Relaxed structures: P6/mmm TiB2(0001) on P63mc CdS(0001)A

7 cells of TiB2(0001) on 4 of CdS(0001)A, with [1-540] along [11-20]; the film is strained by +3.6% and +3.6% in the plane and −0.5% along its normal. The learned potential PET-MAD placed the film on the substrate, for up to three pairs of terminations. DFT then relaxed up to 6 Å on each side of the interface, with the rest of the substrate held and the rest of the film rigid, and the same atoms of each slab alone.

The interface (56 B, 28 Cd, 28 S and 28 Ti atoms), relaxed in r2SCAN+rVV10:
140
Lattice="8.2985 0 0 -4.1492 7.1867 0 0 0 48" pbc="T T F"
Cd -0.062 2.398 6.833
S 4.138 4.802 7.764
S 1.906 1.29 8.13
S 6.316 1.287 8.129
S -0.014 4.655 8.13
Cd 4.098 2.542 8.789
Cd 2.188 5.937 8.788
Cd -2.219 5.955 8.805
Cd -0.033 2.427 9.534
S 4.149 2.393 11.398
S -2.072 5.99 11.409
S 2.072 5.99 11.402
S 0.002 2.389 11.906
Cd 2.075 1.198 12.324
Cd 6.224 1.198 12.324
Cd 0 4.791 12.324
Cd 4.149 4.791 12.324
S 2.075 1.198 14.865
S 6.224 1.198 14.865
S 0 4.791 14.865
S 4.149 4.791 14.865
Cd 0 2.396 15.705
Cd 4.149 2.396 15.705
Cd -2.075 5.989 15.705
Cd 2.075 5.989 15.705
S 0 2.396 18.245
S 4.149 2.396 18.245
S -2.075 5.989 18.245
S 2.075 5.989 18.245
Cd 2.075 1.198 19.085
Cd 6.224 1.198 19.085
Cd 0 4.791 19.085
Cd 4.149 4.791 19.085
S 2.075 1.198 21.626
S 6.224 1.198 21.626
S 0 4.791 21.626
S 4.149 4.791 21.626
Cd 0 2.396 22.465
Cd 4.149 2.396 22.465
Cd -2.075 5.989 22.465
Cd 2.075 5.989 22.465
S -2.209 6.101 24.933
S -0.066 2.342 24.978
S 2.104 5.832 24.978
S 4.184 2.381 25.275
Cd -0.118 4.804 25.746
Cd 6.326 0.958 25.922
Cd 1.966 1.219 25.966
Cd 4.185 4.89 26.096
Cd 4.436 2.244 28.029
Cd -0.833 3.387 28.018
Cd -0.186 6.297 28.038
S 6.793 0.249 28.561
S 1.574 1.2 28.577
S 2.09 4.258 28.623
S 5.115 5.223 28.592
Ti -0.262 1.519 30.236
Ti 3.29 5.653 30.199
Ti -2.048 6.667 30.243
Ti 5.119 0.524 30.3
Ti 2.654 2.569 30.272
Ti 5.677 3.629 30.305
Ti 0.402 4.599 30.338
B 6.862 0.174 31.802
B 3.304 0.855 31.764
B 1.524 1.196 31.807
B 6.275 1.884 31.773
B 4.485 2.227 31.787
B 0.936 2.901 31.789
B -0.845 3.251 31.792
B 3.898 3.942 31.773
B 2.128 4.282 31.827
B -1.433 4.966 31.778
B 5.079 5.308 31.807
B 1.537 5.99 31.78
B -0.256 6.335 31.786
B -3.806 7.015 31.762
Ti 5.081 0.515 33.371
Ti -0.256 1.535 33.373
Ti 2.715 2.564 33.377
Ti 5.679 3.596 33.371
Ti 0.337 4.619 33.38
Ti 3.31 5.65 33.379
Ti -2.03 6.679 33.373
B 6.862 0.173 34.957
B 3.305 0.857 34.957
B 1.527 1.199 34.957
B 6.269 1.884 34.957
B 4.491 2.226 34.957
B 0.934 2.91 34.957
B -0.844 3.253 34.957
B 3.898 3.937 34.957
B 2.12 4.279 34.957
B -1.437 4.964 34.957
B 5.083 5.306 34.957
B 1.527 5.99 34.957
B -0.251 6.333 34.957
B -3.808 7.017 34.957
Ti 5.083 0.515 36.559
Ti -0.251 1.541 36.559
Ti 2.712 2.568 36.559
Ti 5.676 3.595 36.559
Ti 0.341 4.622 36.559
Ti 3.305 5.648 36.559
Ti -2.03 6.675 36.559
B 6.861 0.172 38.149
B 3.305 0.857 38.15
B 1.526 1.199 38.149
B 6.268 1.883 38.15
B 4.49 2.226 38.149
B 0.934 2.91 38.15
B -0.845 3.252 38.149
B 3.897 3.937 38.15
B 2.119 4.279 38.149
B -1.437 4.964 38.15
B 5.083 5.306 38.149
B 1.526 5.99 38.15
B -0.252 6.332 38.149
B -3.808 7.017 38.15
Ti 5.082 0.513 39.77
Ti -0.253 1.54 39.77
Ti 2.711 2.566 39.77
Ti 5.675 3.593 39.77
Ti 0.34 4.62 39.77
Ti 3.304 5.646 39.77
Ti -2.031 6.673 39.77
B 6.86 0.173 41.196
B 3.303 0.855 41.194
B 1.526 1.2 41.196
B 6.266 1.882 41.194
B 4.489 2.226 41.196
B 0.932 2.909 41.194
B -0.845 3.253 41.196
B 3.895 3.935 41.194
B 2.118 4.279 41.196
B -1.439 4.962 41.194
B 5.082 5.306 41.196
B 1.524 5.989 41.194
B -0.253 6.333 41.196
B -3.81 7.015 41.194

The slab of P63mc CdS(0001)A alone (28 Cd and 28 S atoms), relaxed in r2SCAN+rVV10:
56
Lattice="8.2985 0 0 -4.1492 7.1867 0 0 0 35.84" pbc="T T F"
Cd -0.062 2.398 7.105
S 4.138 4.802 8.037
S 1.906 1.29 8.402
S 6.316 1.287 8.401
S -0.014 4.655 8.402
Cd 4.098 2.542 9.061
Cd 2.188 5.937 9.061
Cd -2.219 5.955 9.077
Cd -0.033 2.427 9.806
S 4.149 2.393 11.671
S -2.072 5.99 11.681
S 2.072 5.99 11.674
S 0.002 2.389 12.179
Cd 2.075 1.198 12.597
Cd 6.224 1.198 12.597
Cd 0 4.791 12.597
Cd 4.149 4.791 12.597
S 2.075 1.198 15.137
S 6.224 1.198 15.137
S 0 4.791 15.137
S 4.149 4.791 15.137
Cd 0 2.396 15.977
Cd 4.149 2.396 15.977
Cd -2.075 5.989 15.977
Cd 2.075 5.989 15.977
S 0 2.396 18.518
S 4.149 2.396 18.518
S -2.075 5.989 18.518
S 2.075 5.989 18.518
Cd 2.075 1.198 19.357
Cd 6.224 1.198 19.357
Cd 0 4.791 19.357
Cd 4.149 4.791 19.357
S 2.075 1.198 21.898
S 6.224 1.198 21.898
S 0 4.791 21.898
S 4.149 4.791 21.898
Cd 0 2.396 22.738
Cd 4.149 2.396 22.738
Cd -2.075 5.989 22.738
Cd 2.075 5.989 22.738
S 2.072 5.984 25.224
S -0.021 2.402 25.286
S 4.173 2.404 25.286
S -2.078 5.96 25.285
Cd 2.077 1.193 26.044
Cd 6.225 1.131 26.165
Cd 0.047 4.816 26.157
Cd 4.093 4.814 26.164
S 2.082 1.194 28.623
S 6.233 0.981 28.685
Cd -0.13 2.474 28.728
Cd 4.295 2.471 28.735
S 0.188 4.896 28.676
S 3.966 4.893 28.683
Cd -2.074 5.825 28.731

The strained slab of P6/mmm TiB2(0001) alone (56 B and 28 Ti atoms), relaxed in r2SCAN+rVV10:
84
Lattice="8.2985 0 0 -4.1492 7.1867 0 0 0 24" pbc="T T F"
Ti 5.075 0.51 6.571
Ti -0.259 1.537 6.571
Ti 2.704 2.564 6.571
Ti 5.668 3.59 6.571
Ti 0.333 4.617 6.571
Ti 3.297 5.644 6.571
Ti -2.038 6.67 6.571
B 6.849 0.171 8.055
B 3.302 0.85 8.055
B 1.514 1.198 8.055
B 6.266 1.876 8.055
B 4.478 2.225 8.055
B 0.931 2.903 8.055
B -0.857 3.251 8.055
B 3.895 3.93 8.055
B 2.107 4.278 8.055
B -1.44 4.956 8.055
B 5.071 5.305 8.055
B 1.524 5.983 8.055
B -0.264 6.331 8.055
B -3.811 7.01 8.055
Ti 5.075 0.51 9.654
Ti -0.259 1.537 9.654
Ti 2.704 2.564 9.654
Ti 5.668 3.591 9.654
Ti 0.334 4.617 9.654
Ti 3.297 5.644 9.654
Ti -2.038 6.67 9.654
B 6.854 0.168 11.238
B 3.297 0.853 11.238
B 1.519 1.195 11.238
B 6.261 1.879 11.238
B 4.483 2.222 11.238
B 0.926 2.906 11.238
B -0.852 3.248 11.238
B 3.89 3.933 11.238
B 2.112 4.275 11.238
B -1.445 4.959 11.238
B 5.075 5.302 11.238
B 1.519 5.986 11.238
B -0.259 6.328 11.238
B -3.816 7.013 11.238
Ti 5.075 0.51 12.84
Ti -0.259 1.537 12.84
Ti 2.704 2.564 12.84
Ti 5.668 3.591 12.84
Ti 0.334 4.617 12.84
Ti 3.297 5.644 12.84
Ti -2.038 6.67 12.84
B 6.853 0.168 14.43
B 3.297 0.853 14.43
B 1.519 1.195 14.43
B 6.261 1.879 14.43
B 4.482 2.221 14.43
B 0.926 2.906 14.43
B -0.852 3.248 14.43
B 3.889 3.932 14.43
B 2.111 4.275 14.43
B -1.445 4.959 14.43
B 5.075 5.301 14.43
B 1.518 5.986 14.43
B -0.26 6.328 14.43
B -3.816 7.013 14.43
Ti 5.074 0.509 16.05
Ti -0.261 1.535 16.05
Ti 2.703 2.562 16.05
Ti 5.667 3.589 16.05
Ti 0.332 4.615 16.05
Ti 3.296 5.642 16.05
Ti -2.039 6.669 16.05
B 6.853 0.168 17.476
B 3.295 0.851 17.475
B 1.518 1.195 17.476
B 6.258 1.878 17.475
B 4.481 2.222 17.476
B 0.924 2.904 17.475
B -0.853 3.248 17.476
B 3.887 3.931 17.475
B 2.11 4.275 17.476
B -1.447 4.958 17.475
B 5.074 5.302 17.476
B 1.516 5.984 17.475
B -0.261 6.328 17.476
B -3.818 7.011 17.475

The interface (56 B, 28 Cd, 28 S and 28 Ti atoms), relaxed in r2SCAN+rVV10:
140
Lattice="8.2985 0 0 -4.1492 7.1867 0 0 0 48" pbc="T T F"
S 2.058 1.144 6.506
S -0.062 4.819 6.509
S 4.183 4.824 6.511
Cd 0.375 2.621 7.491
Cd 3.745 2.622 7.487
Cd 2.059 5.546 7.486
Cd -2.087 5.992 7.468
S -0.014 2.397 9.981
S 4.146 2.396 9.979
S -2.083 5.993 10.032
S 2.067 5.999 9.977
Cd 2.066 1.191 10.814
Cd 6.214 1.201 10.813
Cd -0.017 4.802 10.813
Cd 4.15 4.799 10.813
S 2.075 1.198 13.355
S 6.224 1.198 13.355
S 0 4.791 13.355
S 4.149 4.791 13.355
Cd 0 2.396 14.194
Cd 4.149 2.396 14.194
Cd -2.075 5.989 14.194
Cd 2.075 5.989 14.194
S 0 2.396 16.735
S 4.149 2.396 16.735
S -2.075 5.989 16.735
S 2.075 5.989 16.735
Cd 2.075 1.198 17.575
Cd 6.224 1.198 17.575
Cd 0 4.791 17.575
Cd 4.149 4.791 17.575
S 2.075 1.198 20.115
S 6.224 1.198 20.115
S 0 4.791 20.115
S 4.149 4.791 20.115
Cd 0 2.396 20.955
Cd 4.149 2.396 20.955
Cd -2.075 5.989 20.955
Cd 2.075 5.989 20.955
S 0 2.396 23.496
S 4.149 2.396 23.496
S -2.075 5.989 23.496
S 2.075 5.989 23.496
Cd 2.107 1.178 24.299
Cd 6.18 1.168 24.298
Cd 0.006 4.847 24.301
Cd 4.14 4.792 24.437
S 6.08 1.008 26.811
S 1.946 1.236 26.829
S 0.045 5.055 26.818
Cd -0.187 2.539 26.863
S 4.251 4.653 26.979
Cd 4.008 2.211 28.046
Cd 2.25 5.851 28.047
Cd -2.131 6.145 28.045
S -1.509 3.225 29.075
Ti 2.56 0.761 30.564
Ti 5.52 1.833 30.599
Ti 0.166 2.817 30.63
Ti 3.111 3.841 30.577
Ti 0.77 5.897 30.594
Ti 3.761 6.889 30.585
Ti -2.165 4.874 30.657
B 6.114 0.075 32.071
B 4.322 0.425 32.067
B 0.787 1.101 32.08
B 7.294 1.443 32.085
B 3.741 2.13 32.088
B 1.97 2.474 32.077
B 4.913 3.504 32.086
B 1.377 4.187 32.088
B -0.411 4.529 32.105
B 4.325 5.21 32.081
B 2.547 5.56 32.082
B -1.003 6.247 32.096
B -2.786 6.592 32.093
B -1.591 3.154 32.154
Ti 2.554 0.766 33.685
Ti 5.511 1.786 33.686
Ti 0.189 2.812 33.688
Ti 3.143 3.841 33.682
Ti -2.195 4.876 33.692
Ti 0.776 5.903 33.682
Ti 3.74 6.923 33.68
B 6.109 0.079 35.268
B 4.331 0.421 35.268
B 0.774 1.106 35.268
B 7.294 1.448 35.268
B 3.738 2.132 35.268
B 1.96 2.475 35.268
B -1.597 3.159 35.268
B 4.923 3.501 35.268
B 1.367 4.186 35.268
B -0.411 4.528 35.268
B 4.331 5.212 35.268
B 2.552 5.555 35.268
B -1.004 6.239 35.268
B -2.782 6.581 35.268
Ti 2.552 0.764 36.87
Ti 5.516 1.79 36.87
Ti 0.181 2.817 36.87
Ti 3.145 3.844 36.87
Ti -2.19 4.87 36.87
Ti 0.774 5.897 36.87
Ti 3.738 6.924 36.87
B 6.108 0.079 38.46
B 4.33 0.421 38.46
B 0.774 1.106 38.46
B 7.294 1.448 38.46
B 3.737 2.132 38.46
B 1.959 2.474 38.46
B -1.597 3.159 38.46
B 4.923 3.501 38.46
B 1.366 4.186 38.46
B -0.412 4.528 38.46
B 4.33 5.212 38.46
B 2.552 5.554 38.46
B -1.005 6.239 38.46
B -2.783 6.581 38.46
Ti 2.551 0.762 40.08
Ti 5.515 1.789 40.08
Ti 0.18 2.815 40.08
Ti 3.144 3.842 40.08
Ti -2.191 4.869 40.08
Ti 0.773 5.895 40.08
Ti 3.736 6.922 40.08
B 6.106 0.077 41.505
B 4.329 0.421 41.506
B 0.772 1.104 41.505
B 7.293 1.448 41.506
B 3.735 2.131 41.505
B 1.958 2.475 41.506
B -1.599 3.158 41.505
B 4.922 3.501 41.506
B 1.364 4.184 41.505
B -0.413 4.528 41.506
B 4.328 5.211 41.505
B 2.551 5.555 41.506
B -1.007 6.237 41.505
B -2.784 6.582 41.506

The slab of P63mc CdS(0001)A alone (28 Cd and 28 S atoms), relaxed in r2SCAN+rVV10:
56
Lattice="8.2985 0 0 -4.1492 7.1867 0 0 0 36" pbc="T T F"
S 2.058 1.144 6.561
S -0.062 4.819 6.564
S 4.183 4.824 6.566
Cd 0.375 2.621 7.546
Cd 3.745 2.622 7.542
Cd 2.059 5.546 7.541
Cd -2.087 5.992 7.523
S -0.014 2.397 10.036
S 4.146 2.396 10.034
S 2.067 5.999 10.032
S -2.083 5.993 10.087
Cd 2.066 1.191 10.869
Cd 6.214 1.201 10.868
Cd -0.017 4.802 10.868
Cd 4.15 4.799 10.868
S 2.075 1.198 13.41
S 6.224 1.198 13.41
S 0 4.791 13.41
S 4.149 4.791 13.41
Cd 0 2.396 14.249
Cd 4.149 2.396 14.249
Cd -2.075 5.989 14.249
Cd 2.075 5.989 14.249
S 0 2.396 16.79
S 4.149 2.396 16.79
S -2.075 5.989 16.79
S 2.075 5.989 16.79
Cd 2.075 1.198 17.63
Cd 6.224 1.198 17.63
Cd 0 4.791 17.63
Cd 4.149 4.791 17.63
S 2.075 1.198 20.171
S 6.224 1.198 20.171
S 0 4.791 20.171
S 4.149 4.791 20.171
Cd 0 2.396 21.01
Cd 4.149 2.396 21.01
Cd -2.075 5.989 21.01
Cd 2.075 5.989 21.01
S 0 2.396 23.551
S 4.149 2.396 23.551
S -2.075 5.989 23.551
S 2.075 5.989 23.551
Cd 6.222 1.229 24.29
Cd -0.028 4.777 24.291
Cd 4.173 4.777 24.283
Cd 2.072 1.199 24.695
S 6.227 1.206 26.797
S -0.002 4.785 26.798
S 4.17 4.781 26.79
Cd 2.086 5.985 26.956
S 2.077 1.197 27.392
Cd -0.208 2.516 27.989
Cd 4.367 2.515 27.988
Cd -2.067 5.741 27.987
S -2.069 3.591 29.463
